Relaxed structures from a DFT study of the reaction Co(cyclo[CCHCHCHCH])* → Co* + cyclo[CCHCHCHCH]* on Co/Si-terminated CoSi(100) precovered with 15.4 Si per nm²

They can include metastable forms and reference structures, such as a clean host or a free molecule. Learned potentials proposed many of the starting structures, and made any amorphous part.

A slab (Co48Si66), relaxed in rev-vdW-DF2 with the first 48 atoms held:
114
Lattice="12.4992 0 0 -3.1248 9.3744 0 0 0 30" pbc="T T F"
Co 0 2.219 6
Co 6.25 2.219 6
Co 3.125 5.344 6
Co 9.374 5.344 6
Co 0 8.469 6
Co 6.25 8.469 6
Si 0.983 0 6.055
Si 7.232 0 6.055
Si 4.107 3.125 6.055
Si 10.357 3.125 6.055
Si 0.983 6.25 6.055
Si 7.232 6.25 6.055
Si 4.687 0.58 6.874
Si 10.937 0.58 6.874
Co 2.468 1.562 6.929
Co 8.718 1.562 6.929
Si 1.562 3.704 6.874
Si 7.812 3.704 6.874
Co -0.657 4.687 6.929
Co 5.593 4.687 6.929
Si -1.562 6.829 6.874
Si 4.687 6.829 6.874
Co 2.468 7.812 6.929
Co 8.718 7.812 6.929
Co 4.687 2.468 8.21
Co 10.937 2.468 8.21
Co 1.562 5.593 8.21
Co 7.812 5.593 8.21
Co -1.562 8.718 8.21
Co 4.687 8.718 8.21
Si 0.58 1.562 8.264
Si 6.829 1.562 8.264
Si 3.704 4.687 8.264
Si 9.954 4.687 8.264
Si 0.58 7.812 8.264
Si 6.829 7.812 8.264
Co 5.344 0 9.139
Co 11.594 0 9.139
Si 3.125 0.983 9.084
Si 9.374 0.983 9.084
Co 2.219 3.125 9.139
Co 8.469 3.125 9.139
Si 0 4.107 9.084
Si 6.25 4.107 9.084
Co -0.906 6.25 9.139
Co 5.344 6.25 9.139
Si 3.125 7.232 9.084
Si 9.374 7.232 9.084
Co 0.006 2.21 10.425
Co 6.249 2.217 10.432
Co 3.143 5.335 10.432
Co 9.368 5.338 10.439
Co 0 8.465 10.431
Co 6.254 8.455 10.423
Si 0.99 0.004 10.482
Si 4.114 3.134 10.48
Si 10.358 3.132 10.47
Si 0.993 6.257 10.475
Si 7.239 6.253 10.492
Si 4.109 9.37 10.477
Si 4.689 0.586 11.28
Si 10.941 0.572 11.274
Co 8.714 1.556 11.342
Si 1.564 3.7 11.283
Si 7.82 3.711 11.292
Co -0.655 4.694 11.324
Si -1.556 6.84 11.282
Si 4.7 6.813 11.296
Co 2.475 7.809 11.341
Co 2.475 1.58 11.359
Co 5.615 4.7 11.369
Co 8.733 7.826 11.361
Co 10.958 2.417 12.63
Co 1.624 5.541 12.633
Co 4.723 8.647 12.647
Si 0.606 1.536 12.723
Co 4.689 2.475 12.658
Co 7.824 5.588 12.697
Si 6.857 7.796 12.719
Co -1.563 8.713 12.675
Si 6.825 1.524 12.75
Si 9.961 4.65 12.773
Si 3.744 4.66 12.758
Si 0.59 7.789 12.774
Si -0.04 4.078 13.439
Si 3.151 0.899 13.47
Si 9.332 0.908 13.455
Co 8.446 3.063 13.531
Si 6.294 3.998 13.489
Co -0.927 6.214 13.507
Si 9.415 7.148 13.485
Si 3.114 7.198 13.488
Co 2.186 9.362 13.488
Co 11.535 -0.001 13.634
Co 2.126 3.11 13.65
Co 5.375 6.205 13.682
Si 11.524 1.985 14.859
Si 2.127 5.295 14.924
Si 4.484 2.673 15.039
Si 4.909 8.211 15.035
Si 7.766 6.005 15.076
Si -1.571 9.01 15.08
Si 4.418 4.984 15.449
Si 0.017 7.258 15.427
Si 6.101 1.01 15.455
Si 9.189 4.164 15.462
Si -1.048 5.136 15.64
Si 10.087 0.26 15.737
Si 8.347 1.97 15.664
Si 0.723 3.444 15.743
Si 2.406 8.14 15.66
Si 2.392 1.79 15.819
Si 8.799 8.142 15.803
Si 5.868 6.51 16.42
